Relaxed structures from a DFT study of Ru at the coincidence interface of Cu(111) with bcc Ta(110)

They can include metastable forms and reference structures, such as a clean host or a free molecule. Learned potentials proposed many of the starting structures, and made any amorphous part.

A periodic cell (Cu97RuTa40), relaxed in r2SCAN with the first 24 atoms held:
138
Lattice="7.5846 4.379 0 -2.5282 8.7579 0 0.9129 1.7468 23.9855" pbc="T T T"
Ta 0.338 3.872 20.048
Ta 3.619 4.77 20.002
Ta 6.896 5.652 20.015
Ta 4.634 7.392 20.05
Ta -0.975 8.268 20.037
Ta 0.043 10.903 19.997
Ta 3.338 11.817 20.033
Ta 1.357 6.507 20.109
Ta 2.33 9.189 20.098
Ta 5.619 10.016 20.083
Cu 1.108 2.26 22.237
Cu 2.27 4.449 22.222
Cu 5.094 4.63 22.236
Cu 1.385 11.192 22.22
Cu 3.554 6.615 22.31
Cu 6.22 6.824 22.319
Cu 0.084 9.008 22.298
Cu 5.026 13.202 22.303
Cu 4.904 8.844 22.408
Cu 3.815 10.988 22.425
Cu 6.289 11.154 22.401
Cu 7.389 9.021 22.455
Cu 1.112 6.769 22.619
Cu 2.482 8.844 22.604
Cu 2.822 2.108 0.335
Cu 0.264 2.063 0.413
Cu 4.078 4.266 0.4
Cu 6.603 4.256 0.394
Cu -0.956 8.689 0.372
Cu 2.821 10.832 0.416
Cu 1.536 4.23 0.502
Cu 5.324 6.438 0.507
Cu 4.09 8.62 0.514
Cu 1.547 8.667 0.504
Cu 5.365 10.859 0.453
Cu -1.015 4.259 0.595
Cu 2.819 6.404 0.558
Cu 0.259 6.478 0.6
Cu 1.582 1.377 2.463
Cu 2.844 3.552 2.495
Cu 5.369 3.555 2.484
Cu 6.632 5.737 2.508
Cu 1.561 10.135 2.507
Cu 4.08 10.118 2.525
Cu 5.365 12.324 2.488
Cu 0.295 3.536 2.557
Cu -1.002 5.74 2.603
Cu 1.541 5.723 2.588
Cu 4.091 5.723 2.558
Cu 0.278 7.947 2.567
Cu 2.802 7.92 2.568
Cu 5.325 7.912 2.595
Cu 0.328 0.652 4.553
Cu 1.591 2.839 4.561
Cu 4.113 2.839 4.56
Cu 0.277 5.017 4.632
Cu 2.83 5.022 4.596
Cu 5.379 5.027 4.569
Cu -0.98 7.211 4.636
Cu 1.54 7.202 4.636
Cu 4.07 7.205 4.632
Cu 6.621 7.213 4.601
Cu 0.307 9.408 4.593
Cu 2.82 9.391 4.607
Cu 4.107 11.586 4.568
Cu 5.327 9.391 4.652
Cu 0.336 2.132 6.602
Cu 2.855 2.117 6.633
Cu 1.569 4.318 6.633
Cu 4.115 4.315 6.609
Cu 6.659 4.297 6.599
Cu 5.364 6.508 6.641
Cu 2.85 10.85 6.632
Cu 0.285 6.486 6.719
Cu 2.815 6.495 6.689
Cu -0.954 8.679 6.677
Cu 1.566 8.666 6.692
Cu 4.077 8.666 6.738
Cu 6.61 8.687 6.701
Cu 5.348 10.853 6.722
Cu 2.834 3.628 8.637
Cu 5.395 3.559 8.6
Cu 6.678 5.78 8.592
Cu 1.567 1.411 8.691
Cu 0.336 3.607 8.688
Cu 4.111 5.809 8.678
Cu 1.586 10.137 8.701
Cu -0.941 5.782 8.835
Cu 1.588 5.78 8.772
Cu 2.839 7.94 8.85
Cu 0.312 7.972 8.781
Cu 5.387 7.985 8.801
Cu 4.093 10.112 8.842
Cu 5.352 12.308 8.758
Cu 5.442 5.036 10.536
Cu 4.07 2.956 10.595
Cu 6.764 7.144 10.708
Cu 1.647 2.911 10.77
Cu 0.25 9.559 10.78
Cu 5.323 13.758 10.779
Cu 0.421 4.969 10.853
Cu 2.99 5.14 10.865
Cu 1.516 7.169 10.925
Cu 4.269 7.26 10.937
Cu -0.935 7.382 10.901
Cu 3.917 11.577 10.897
Cu 2.678 9.357 10.954
Ru 5.47 9.534 11.186
Ta 5.221 5.153 13.048
Ta 0.987 1.674 13.09
Ta 1.948 4.299 13.14
Ta 6.228 7.808 13.134
Ta 1.687 11.28 13.094
Ta 5.039 12.188 13.15
Ta -0.343 6.036 13.178
Ta 2.956 6.909 13.174
Ta 0.708 8.649 13.154
Ta 3.999 9.561 13.211
Ta 0.32 3.872 15.439
Ta 3.605 4.738 15.4
Ta 6.883 5.641 15.365
Ta -0.948 8.26 15.445
Ta 0.07 10.871 15.402
Ta 3.351 11.768 15.42
Ta 1.321 6.494 15.461
Ta 4.604 7.365 15.463
Ta 2.347 9.125 15.469
Ta 5.63 10.005 15.5
Ta 0.952 1.699 17.711
Ta 1.962 4.328 17.732
Ta 5.241 5.204 17.711
Ta 1.703 11.333 17.722
Ta -0.31 6.07 17.798
Ta 2.966 6.96 17.775
Ta 6.255 7.824 17.761
Ta 0.698 8.702 17.771
Ta 3.978 9.59 17.793
Ta 4.996 12.212 17.753

A periodic cell (Cu97RuTa40), relaxed in r2SCAN with the first 24 atoms held:
138
Lattice="7.5846 4.379 0 -2.5282 8.7579 0 0.9129 1.7468 23.9855" pbc="T T T"
Ta 0.338 3.872 20.048
Ta 3.619 4.77 20.002
Ta 6.896 5.652 20.015
Ta 4.634 7.392 20.05
Ta -0.975 8.268 20.037
Ta 0.043 10.903 19.997
Ta 3.338 11.817 20.033
Ta 1.357 6.507 20.109
Ta 2.33 9.189 20.098
Ta 5.619 10.016 20.083
Cu 1.108 2.26 22.237
Cu 2.27 4.449 22.222
Cu 5.094 4.63 22.236
Cu 1.385 11.192 22.22
Cu 3.554 6.615 22.31
Cu 6.22 6.824 22.319
Cu 0.084 9.008 22.298
Cu 5.026 13.202 22.303
Cu 4.904 8.844 22.408
Cu 3.815 10.988 22.425
Cu 6.289 11.154 22.401
Cu 7.389 9.021 22.455
Cu 1.112 6.769 22.619
Cu 2.482 8.844 22.604
Cu 2.812 2.08 0.337
Cu 0.255 2.033 0.411
Cu 4.068 4.238 0.403
Cu 6.593 4.228 0.392
Cu -0.967 8.661 0.377
Cu 2.811 10.804 0.415
Cu 1.526 4.199 0.5
Cu 5.315 6.41 0.506
Cu 1.538 8.639 0.506
Cu 4.08 8.59 0.513
Cu 5.356 10.83 0.455
Cu -1.024 4.23 0.592
Cu 2.809 6.371 0.554
Cu 0.251 6.451 0.601
Cu 1.564 1.327 2.466
Cu 2.824 3.5 2.498
Cu 5.351 3.503 2.481
Cu 6.614 5.683 2.504
Cu 1.544 10.084 2.505
Cu 4.062 10.066 2.523
Cu 5.349 12.271 2.49
Cu 0.275 3.483 2.556
Cu -1.018 5.687 2.601
Cu 1.524 5.669 2.587
Cu 4.072 5.67 2.559
Cu 0.263 7.896 2.569
Cu 2.785 7.864 2.566
Cu 5.306 7.858 2.594
Cu 0.303 0.578 4.551
Cu 1.56 2.766 4.566
Cu 4.087 2.767 4.557
Cu 0.252 4.94 4.634
Cu 2.799 4.947 4.604
Cu 5.352 4.951 4.568
Cu -1 7.136 4.633
Cu 1.519 7.122 4.639
Cu 4.04 7.125 4.641
Cu 6.591 7.134 4.598
Cu 0.283 9.334 4.589
Cu 2.794 9.313 4.598
Cu 5.301 9.315 4.644
Cu 4.082 11.513 4.563
Cu 0.293 2.034 6.607
Cu 2.821 2.025 6.62
Cu 4.082 4.223 6.608
Cu 6.626 4.205 6.594
Cu 5.328 6.406 6.648
Cu 2.818 10.751 6.617
Cu 1.529 4.22 6.652
Cu 0.26 6.383 6.725
Cu 2.777 6.388 6.723
Cu -0.981 8.584 6.669
Cu 1.534 8.558 6.681
Cu 4.037 8.565 6.734
Cu 6.574 8.583 6.69
Cu 5.318 10.759 6.705
Cu 2.804 3.517 8.63
Cu 6.626 5.659 8.616
Cu 2.828 12.197 8.584
Cu 0.28 3.479 8.708
Cu 4.088 5.691 8.71
Cu 1.542 9.996 8.661
Cu -0.998 10.068 8.672
Cu 5.312 12.211 8.732
Cu -0.984 5.656 8.795
Cu 0.273 7.831 8.783
Cu 5.346 7.86 8.782
Cu 4.046 10.001 8.81
Cu 1.543 5.644 8.851
Cu 2.783 7.813 8.881
Cu 1.519 11.514 10.54
Cu 5.418 4.836 10.579
Cu 0.183 9.398 10.724
Cu 1.635 2.815 10.763
Cu 6.69 6.984 10.758
Cu -1.093 7.18 10.849
Cu 5.315 13.655 10.778
Cu 0.258 4.782 10.901
Cu 3.02 4.99 10.886
Cu 4.243 7.186 10.942
Cu 2.657 9.287 10.949
Cu 5.387 9.367 10.914
Cu 3.944 11.424 10.891
Ru 1.429 7.019 11.2
Ta 0.915 1.757 13.086
Ta 1.914 4.369 13.146
Ta 5.28 5.277 13.082
Ta 6.25 7.911 13.139
Ta 0.739 8.759 13.149
Ta 1.749 11.404 13.052
Ta 5.008 12.265 13.148
Ta -0.285 6.152 13.18
Ta 2.955 6.987 13.207
Ta 3.996 9.645 13.181
Ta 0.319 3.917 15.439
Ta 3.612 4.785 15.407
Ta 6.889 5.687 15.403
Ta -0.946 8.306 15.444
Ta 0.075 10.916 15.36
Ta 3.357 11.817 15.413
Ta 1.33 6.548 15.503
Ta 4.613 7.43 15.456
Ta 2.359 9.189 15.477
Ta 5.636 10.062 15.458
Ta 0.957 1.717 17.711
Ta 1.967 4.349 17.737
Ta 5.243 5.222 17.718
Ta 1.705 11.352 17.716
Ta 5.002 12.234 17.747
Ta -0.31 6.088 17.799
Ta 2.972 6.981 17.784
Ta 6.258 7.844 17.757
Ta 0.704 8.722 17.774
Ta 3.983 9.613 17.787

A periodic cell (Cu97RuTa40), relaxed in r2SCAN with the first 24 atoms held:
138
Lattice="7.5846 4.379 0 -2.5282 8.7579 0 0.9129 1.7468 23.9855" pbc="T T T"
Ta 0.338 3.872 20.048
Ta 3.619 4.77 20.002
Ta 6.896 5.652 20.015
Ta 4.634 7.392 20.05
Ta -0.975 8.268 20.037
Ta 0.043 10.903 19.997
Ta 3.338 11.817 20.033
Ta 1.357 6.507 20.109
Ta 2.33 9.189 20.098
Ta 5.619 10.016 20.083
Cu 1.108 2.26 22.237
Cu 2.27 4.449 22.222
Cu 5.094 4.63 22.236
Cu 1.385 11.192 22.22
Cu 3.554 6.615 22.31
Cu 6.22 6.824 22.319
Cu 0.084 9.008 22.298
Cu 5.026 13.202 22.303
Cu 4.904 8.844 22.408
Cu 3.815 10.988 22.425
Cu 6.289 11.154 22.401
Cu 7.389 9.021 22.455
Cu 1.112 6.769 22.619
Cu 2.482 8.844 22.604
Cu 2.833 2.1 0.334
Cu 0.273 2.054 0.412
Cu 6.613 4.248 0.393
Cu 4.088 4.258 0.402
Cu -0.945 8.682 0.372
Cu 2.831 10.824 0.416
Cu 1.546 4.22 0.502
Cu 5.335 6.429 0.509
Cu 4.1 8.611 0.514
Cu 1.558 8.659 0.506
Cu 5.377 10.85 0.451
Cu -1.006 4.25 0.596
Cu 2.828 6.393 0.555
Cu 0.271 6.469 0.604
Cu 1.602 1.363 2.46
Cu 2.862 3.535 2.497
Cu 5.389 3.541 2.482
Cu 6.651 5.72 2.509
Cu 1.583 10.12 2.507
Cu 4.101 10.104 2.523
Cu 5.387 12.307 2.485
Cu 0.311 3.52 2.558
Cu -0.982 5.722 2.606
Cu 1.56 5.706 2.59
Cu 4.108 5.707 2.56
Cu 0.3 7.933 2.569
Cu 2.822 7.901 2.568
Cu 5.343 7.895 2.599
Cu 0.36 0.629 4.546
Cu 1.616 2.818 4.562
Cu 4.144 2.819 4.56
Cu 0.306 4.992 4.636
Cu 2.856 4.999 4.602
Cu 5.404 5.006 4.571
Cu -0.947 7.189 4.632
Cu 1.572 7.178 4.64
Cu 4.097 7.179 4.643
Cu 6.645 7.187 4.606
Cu 0.336 9.389 4.589
Cu 2.852 9.367 4.603
Cu 4.136 11.568 4.565
Cu 5.356 9.367 4.652
Cu 0.369 2.1 6.602
Cu 2.89 2.095 6.625
Cu 1.605 4.288 6.644
Cu 4.151 4.291 6.615
Cu 6.698 4.28 6.592
Cu 2.89 10.822 6.625
Cu 0.326 6.455 6.719
Cu 2.853 6.458 6.712
Cu 5.397 6.474 6.66
Cu 1.606 8.634 6.682
Cu 4.115 8.632 6.742
Cu -0.913 8.651 6.67
Cu 6.645 8.652 6.704
Cu 5.387 10.826 6.709
Cu 2.885 3.598 8.645
Cu 6.721 5.753 8.614
Cu 2.924 12.292 8.587
Cu 1.613 1.385 8.677
Cu 0.384 3.566 8.695
Cu 4.162 5.774 8.73
Cu 1.626 10.097 8.674
Cu 5.397 12.282 8.737
Cu -0.901 5.748 8.809
Cu 1.627 5.735 8.8
Cu 0.358 7.93 8.773
Cu 5.441 7.938 8.818
Cu 4.134 10.067 8.821
Cu 2.884 7.898 8.859
Cu 5.523 4.974 10.578
Cu 1.638 11.653 10.559
Cu 0.277 9.514 10.745
Cu 1.733 2.887 10.792
Cu 6.863 7.103 10.75
Cu 5.401 13.716 10.77
Cu 0.401 4.928 10.866
Cu 3.042 5.061 10.892
Cu 1.536 7.123 10.937
Cu -0.912 7.305 10.883
Cu 2.683 9.356 10.935
Cu 4.026 11.506 10.859
Cu 5.518 9.533 10.968
Ru 4.328 7.298 11.162
Ta 0.944 1.704 13.11
Ta 1.91 4.305 13.143
Ta 5.205 5.183 13.089
Ta 6.166 7.836 13.138
Ta 0.684 8.677 13.144
Ta 1.664 11.286 13.06
Ta 5.047 12.222 13.131
Ta -0.329 6.074 13.177
Ta 2.964 6.948 13.194
Ta 3.979 9.6 13.187
Ta 0.283 3.887 15.421
Ta 3.593 4.748 15.418
Ta 6.878 5.639 15.4
Ta -0.952 8.265 15.441
Ta 0.046 10.886 15.396
Ta 3.338 11.777 15.389
Ta 1.326 6.512 15.472
Ta 4.604 7.392 15.482
Ta 2.328 9.153 15.464
Ta 5.611 10.03 15.475
Ta 0.943 1.703 17.715
Ta 1.956 4.335 17.731
Ta 5.239 5.206 17.721
Ta 1.693 11.338 17.719
Ta 4.993 12.217 17.744
Ta -0.317 6.077 17.796
Ta 2.961 6.968 17.782
Ta 6.251 7.832 17.759
Ta 0.693 8.709 17.766
Ta 3.972 9.597 17.794

A periodic cell (Cu97RuTa40), relaxed in r2SCAN with the first 24 atoms held:
138
Lattice="7.5846 4.379 0 -2.5282 8.7579 0 0.9129 1.7468 23.9855" pbc="T T T"
Ta 0.338 3.872 20.048
Ta 3.619 4.77 20.002
Ta 6.896 5.652 20.015
Ta 4.634 7.392 20.05
Ta -0.975 8.268 20.037
Ta 0.043 10.903 19.997
Ta 3.338 11.817 20.033
Ta 1.357 6.507 20.109
Ta 2.33 9.189 20.098
Ta 5.619 10.016 20.083
Cu 1.108 2.26 22.237
Cu 2.27 4.449 22.222
Cu 5.094 4.63 22.236
Cu 1.385 11.192 22.22
Cu 3.554 6.615 22.31
Cu 6.22 6.824 22.319
Cu 0.084 9.008 22.298
Cu 5.026 13.202 22.303
Cu 4.904 8.844 22.408
Cu 3.815 10.988 22.425
Cu 6.289 11.154 22.401
Cu 7.389 9.021 22.455
Cu 1.112 6.769 22.619
Cu 2.482 8.844 22.604
Cu 2.799 2.087 0.34
Cu 0.242 2.042 0.413
Cu 4.055 4.247 0.402
Cu 6.579 4.236 0.394
Cu -0.982 8.67 0.377
Cu 2.796 10.813 0.417
Cu 1.515 4.208 0.501
Cu 5.302 6.42 0.506
Cu 1.523 8.649 0.504
Cu 4.067 8.6 0.516
Cu 5.341 10.839 0.456
Cu -1.038 4.242 0.589
Cu 2.797 6.383 0.556
Cu 0.237 6.462 0.598
Cu 1.537 1.341 2.472
Cu 2.8 3.515 2.5
Cu 5.323 3.519 2.485
Cu 6.589 5.699 2.508
Cu 1.517 10.099 2.51
Cu 4.035 10.084 2.526
Cu 5.319 12.287 2.494
Cu 0.252 3.501 2.551
Cu -1.045 5.706 2.598
Cu 1.5 5.689 2.585
Cu 4.049 5.689 2.557
Cu 0.234 7.915 2.568
Cu 2.759 7.885 2.566
Cu 5.285 7.877 2.592
Cu 0.263 0.597 4.56
Cu 1.523 2.788 4.567
Cu 4.048 2.786 4.565
Cu 0.216 4.967 4.622
Cu 2.767 4.972 4.597
Cu 5.314 4.975 4.57
Cu -1.044 7.161 4.632
Cu 1.479 7.155 4.635
Cu 4.006 7.156 4.629
Cu 6.561 7.16 4.597
Cu 2.756 9.338 4.61
Cu 5.262 9.342 4.645
Cu 0.242 9.357 4.601
Cu 4.038 11.535 4.572
Cu 0.248 2.059 6.611
Cu 2.77 2.053 6.64
Cu 4.034 4.247 6.609
Cu 6.57 4.229 6.607
Cu 1.484 4.254 6.634
Cu 5.284 6.442 6.633
Cu 2.761 10.778 6.639
Cu 0.204 6.421 6.708
Cu 2.73 6.43 6.692
Cu -1.037 8.612 6.682
Cu 1.484 8.597 6.704
Cu 3.99 8.6 6.739
Cu 6.528 8.622 6.681
Cu 5.259 10.79 6.715
Cu 2.737 3.56 8.638
Cu 6.56 5.691 8.609
Cu 2.757 12.218 8.61
Cu 1.461 1.336 8.694
Cu 0.225 3.522 8.681
Cu 4.021 5.733 8.661
Cu 1.475 10.037 8.719
Cu -1.047 5.707 8.793
Cu 1.472 5.698 8.782
Cu 0.214 7.877 8.789
Cu 5.295 7.904 8.769
Cu 3.977 10.035 8.847
Cu 5.246 12.244 8.758
Cu 2.742 7.854 8.891
Cu 5.289 4.906 10.547
Cu 3.931 2.826 10.601
Cu 6.64 7.042 10.714
Cu 1.528 2.855 10.755
Cu 2.886 5.075 10.818
Cu 0.047 9.433 10.778
Cu 5.187 13.683 10.818
Cu 0.228 4.867 10.868
Cu -1.095 7.228 10.871
Cu 4.219 7.207 10.926
Cu 5.359 9.418 10.92
Cu 3.87 11.506 10.918
Cu 1.377 7.026 10.975
Ru 2.562 9.277 11.182
Ta 5.315 5.268 13.049
Ta 0.958 1.72 13.111
Ta 1.917 4.333 13.111
Ta 6.287 7.881 13.128
Ta 1.776 11.371 13.104
Ta -0.296 6.107 13.172
Ta 2.972 6.939 13.19
Ta 0.794 8.722 13.156
Ta 3.995 9.589 13.194
Ta 5.043 12.247 13.161
Ta 0.328 3.909 15.432
Ta 3.626 4.772 15.37
Ta 6.914 5.668 15.4
Ta -0.908 8.287 15.43
Ta 0.083 10.912 15.399
Ta 3.374 11.8 15.435
Ta 1.346 6.518 15.478
Ta 4.635 7.396 15.451
Ta 2.361 9.158 15.496
Ta 5.634 10.039 15.467
Ta 0.966 1.713 17.716
Ta 1.971 4.342 17.727
Ta 5.253 5.217 17.715
Ta 1.71 11.347 17.726
Ta 5.007 12.226 17.748
Ta -0.303 6.079 17.796
Ta 2.978 6.972 17.783
Ta 6.263 7.836 17.753
Ta 0.708 8.711 17.775
Ta 3.989 9.601 17.792

A periodic cell (Cu97RuTa40), relaxed in r2SCAN with the first 24 atoms held:
138
Lattice="7.5846 4.379 0 -2.5282 8.7579 0 0.9129 1.7468 23.9855" pbc="T T T"
Ta 0.338 3.872 20.048
Ta 3.619 4.77 20.002
Ta 6.896 5.652 20.015
Ta 4.634 7.392 20.05
Ta -0.975 8.268 20.037
Ta 0.043 10.903 19.997
Ta 3.338 11.817 20.033
Ta 1.357 6.507 20.109
Ta 2.33 9.189 20.098
Ta 5.619 10.016 20.083
Cu 1.108 2.26 22.237
Cu 2.27 4.449 22.222
Cu 5.094 4.63 22.236
Cu 1.385 11.192 22.22
Cu 3.554 6.615 22.31
Cu 6.22 6.824 22.319
Cu 0.084 9.008 22.298
Cu 5.026 13.202 22.303
Cu 4.904 8.844 22.408
Cu 3.815 10.988 22.425
Cu 6.289 11.154 22.401
Cu 7.389 9.021 22.455
Cu 1.112 6.769 22.619
Cu 2.482 8.844 22.604
Cu 2.787 2.103 0.338
Cu 0.232 2.058 0.416
Cu 4.044 4.263 0.404
Cu 6.568 4.252 0.396
Cu -0.994 8.685 0.377
Cu 2.784 10.828 0.416
Cu 1.506 4.225 0.504
Cu 5.292 6.436 0.504
Cu 4.056 8.619 0.516
Cu 1.511 8.665 0.501
Cu 5.328 10.855 0.457
Cu -1.048 4.258 0.588
Cu 2.788 6.401 0.558
Cu 0.225 6.479 0.593
Cu 1.514 1.369 2.474
Cu 2.781 3.543 2.504
Cu 5.302 3.546 2.49
Cu 6.567 5.729 2.511
Cu 1.493 10.129 2.511
Cu 4.012 10.115 2.528
Cu 5.295 12.316 2.496
Cu 0.235 3.53 2.553
Cu -1.064 5.737 2.593
Cu 1.482 5.72 2.58
Cu 4.031 5.718 2.557
Cu 0.21 7.945 2.563
Cu 2.738 7.919 2.564
Cu 5.266 7.91 2.586
Cu 0.227 0.637 4.567
Cu 1.495 2.826 4.573
Cu 4.017 2.826 4.579
Cu 0.192 5.013 4.615
Cu 2.741 5.014 4.592
Cu 5.284 5.012 4.573
Cu -1.078 7.205 4.631
Cu 1.445 7.202 4.622
Cu 3.981 7.202 4.618
Cu 6.533 7.205 4.593
Cu 0.206 9.399 4.603
Cu 2.722 9.387 4.615
Cu 5.234 9.389 4.636
Cu 4.005 11.575 4.583
Cu 0.209 2.11 6.612
Cu 1.452 4.308 6.625
Cu 3.994 4.3 6.622
Cu 6.524 4.275 6.622
Cu 5.249 6.494 6.619
Cu 2.728 2.103 6.657
Cu 0.162 6.485 6.697
Cu 2.689 6.493 6.659
Cu -1.086 8.664 6.691
Cu 1.437 8.662 6.704
Cu 3.953 8.665 6.722
Cu 6.493 8.684 6.663
Cu 2.72 10.837 6.67
Cu 5.219 10.846 6.725
Cu 6.512 5.741 8.605
Cu 3.953 5.819 8.635
Cu 1.409 1.389 8.713
Cu 5.228 3.527 8.659
Cu 0.179 3.587 8.655
Cu 2.679 3.62 8.652
Cu 1.426 5.779 8.74
Cu 5.247 7.968 8.723
Cu -1.084 5.78 8.79
Cu 2.685 7.94 8.838
Cu 0.16 7.962 8.79
Cu 1.43 10.122 8.753
Cu 5.189 12.299 8.795
Cu 3.948 10.105 8.884
Cu 5.184 5.044 10.534
Cu 3.805 2.941 10.672
Cu 6.552 7.132 10.655
Cu 1.411 2.889 10.762
Cu 0.234 4.951 10.818
Cu 7.654 5.014 10.844
Cu 2.788 5.182 10.785
Cu 0.053 9.516 10.815
Cu 1.353 7.161 10.937
Cu -1.104 7.31 10.892
Cu 4.13 7.327 10.897
Cu 5.376 9.456 10.91
Cu 2.524 9.309 11.001
Ru 3.768 11.557 11.169
Ta 0.997 1.699 13.12
Ta 1.982 4.288 13.115
Ta 5.325 5.211 13.058
Ta 6.322 7.846 13.097
Ta 1.862 11.284 13.12
Ta -0.261 6.059 13.156
Ta 2.949 6.893 13.155
Ta 0.747 8.663 13.177
Ta 4.041 9.513 13.196
Ta 5.054 12.179 13.188
Ta 0.358 3.879 15.423
Ta 3.645 4.749 15.389
Ta 6.917 5.642 15.404
Ta 4.642 7.374 15.418
Ta 0.12 10.877 15.39
Ta 1.359 6.493 15.467
Ta -0.912 8.256 15.457
Ta 2.374 9.113 15.483
Ta 5.665 9.996 15.471
Ta 3.387 11.754 15.464
Ta 0.968 1.701 17.718
Ta 1.985 4.332 17.725
Ta 5.255 5.208 17.716
Ta 1.716 11.331 17.728
Ta -0.295 6.063 17.79
Ta 2.982 6.961 17.771
Ta 6.274 7.825 17.751
Ta 0.714 8.697 17.779
Ta 3.998 9.586 17.799
Ta 5.015 12.212 17.754

A periodic cell (Cu97RuTa40), relaxed in r2SCAN with the first 24 atoms held:
138
Lattice="7.5846 4.379 0 -2.5282 8.7579 0 0.9129 1.7468 23.9855" pbc="T T T"
Ta 0.338 3.872 20.048
Ta 3.619 4.77 20.002
Ta 6.896 5.652 20.015
Ta 4.634 7.392 20.05
Ta -0.975 8.268 20.037
Ta 0.043 10.903 19.997
Ta 3.338 11.817 20.033
Ta 1.357 6.507 20.109
Ta 2.33 9.189 20.098
Ta 5.619 10.016 20.083
Cu 1.108 2.26 22.237
Cu 2.27 4.449 22.222
Cu 5.094 4.63 22.236
Cu 1.385 11.192 22.22
Cu 3.554 6.615 22.31
Cu 6.22 6.824 22.319
Cu 0.084 9.008 22.298
Cu 5.026 13.202 22.303
Cu 4.904 8.844 22.408
Cu 3.815 10.988 22.425
Cu 6.289 11.154 22.401
Cu 7.389 9.021 22.455
Cu 1.112 6.769 22.619
Cu 2.482 8.844 22.604
Cu 2.802 2.099 0.336
Cu 0.246 2.055 0.415
Cu 6.583 4.248 0.395
Cu 4.059 4.258 0.403
Cu -0.977 8.682 0.376
Cu 2.8 10.824 0.415
Cu 1.518 4.221 0.502
Cu 5.307 6.43 0.504
Cu 4.071 8.613 0.515
Cu 1.526 8.659 0.502
Cu 5.344 10.851 0.456
Cu -1.034 4.252 0.59
Cu 2.801 6.394 0.555
Cu 0.241 6.473 0.598
Cu 1.543 1.364 2.471
Cu 2.808 3.536 2.498
Cu 5.331 3.539 2.485
Cu 6.596 5.721 2.51
Cu 1.522 10.12 2.506
Cu 4.041 10.106 2.526
Cu 5.327 12.309 2.493
Cu 0.26 3.525 2.554
Cu -1.037 5.728 2.597
Cu 1.507 5.711 2.585
Cu 4.057 5.71 2.555
Cu 0.239 7.936 2.567
Cu 2.764 7.906 2.563
Cu 5.291 7.899 2.589
Cu 0.274 0.628 4.561
Cu 1.534 2.82 4.568
Cu 4.057 2.815 4.564
Cu 0.229 5.003 4.625
Cu 2.779 5.001 4.593
Cu 5.325 5.003 4.567
Cu -1.033 7.192 4.637
Cu 1.485 7.186 4.634
Cu 4.017 7.187 4.623
Cu 6.572 7.193 4.594
Cu 0.249 9.388 4.601
Cu 2.762 9.369 4.604
Cu 5.274 9.375 4.64
Cu 4.051 11.566 4.571
Cu 0.263 2.101 6.608
Cu 2.779 2.091 6.643
Cu 1.5 4.297 6.633
Cu 4.046 4.284 6.61
Cu 6.585 4.267 6.606
Cu 5.296 6.478 6.623
Cu 2.775 10.82 6.635
Cu 0.216 6.466 6.725
Cu 2.741 6.469 6.679
Cu -1.025 8.649 6.694
Cu 1.49 8.639 6.701
Cu 4.004 8.646 6.719
Cu 6.543 8.667 6.677
Cu 5.276 10.833 6.723
Cu 5.304 3.515 8.611
Cu 2.747 3.602 8.643
Cu 6.579 5.74 8.596
Cu 1.478 1.378 8.703
Cu 0.245 3.577 8.671
Cu 4.027 5.78 8.656
Cu 5.3 7.944 8.735
Cu 1.495 10.106 8.711
Cu -1.032 5.763 8.819
Cu 1.495 5.754 8.781
Cu 0.228 7.936 8.819
Cu 2.756 7.915 8.84
Cu 4.003 10.088 8.833
Cu 5.264 12.288 8.784
Cu 5.312 4.976 10.537
Cu 3.953 2.905 10.62
Cu 6.625 7.116 10.672
Cu 1.526 2.893 10.756
Cu 7.706 5.013 10.819
Cu 2.902 5.125 10.823
Cu 0.143 9.529 10.794
Cu 0.272 4.921 10.853
Cu 1.478 7.126 10.947
Cu 4.181 7.268 10.917
Cu 5.362 9.398 10.889
Cu 3.846 11.509 10.926
Cu 2.595 9.331 10.973
Ru -1.07 7.296 11.132
Ta 0.988 1.662 13.1
Ta 1.982 4.279 13.108
Ta 5.246 5.216 13.06
Ta 6.287 7.827 13.111
Ta 1.771 11.288 13.099
Ta -0.281 6.07 13.18
Ta 2.975 6.923 13.189
Ta 0.743 8.654 13.179
Ta 4.029 9.554 13.171
Ta 5.026 12.193 13.183
Ta 0.333 3.886 15.409
Ta 3.63 4.744 15.397
Ta 6.907 5.641 15.393
Ta 4.637 7.375 15.441
Ta 0.085 10.882 15.392
Ta 3.366 11.761 15.438
Ta 1.363 6.502 15.488
Ta -0.918 8.254 15.471
Ta 2.369 9.13 15.467
Ta 5.632 10.003 15.483
Ta 0.962 1.701 17.719
Ta 1.972 4.332 17.721
Ta 5.253 5.206 17.715
Ta 6.265 7.826 17.75
Ta 1.709 11.334 17.721
Ta -0.303 6.069 17.8
Ta 2.98 6.96 17.78
Ta 0.711 8.703 17.78
Ta 3.99 9.588 17.789
Ta 5.004 12.214 17.756
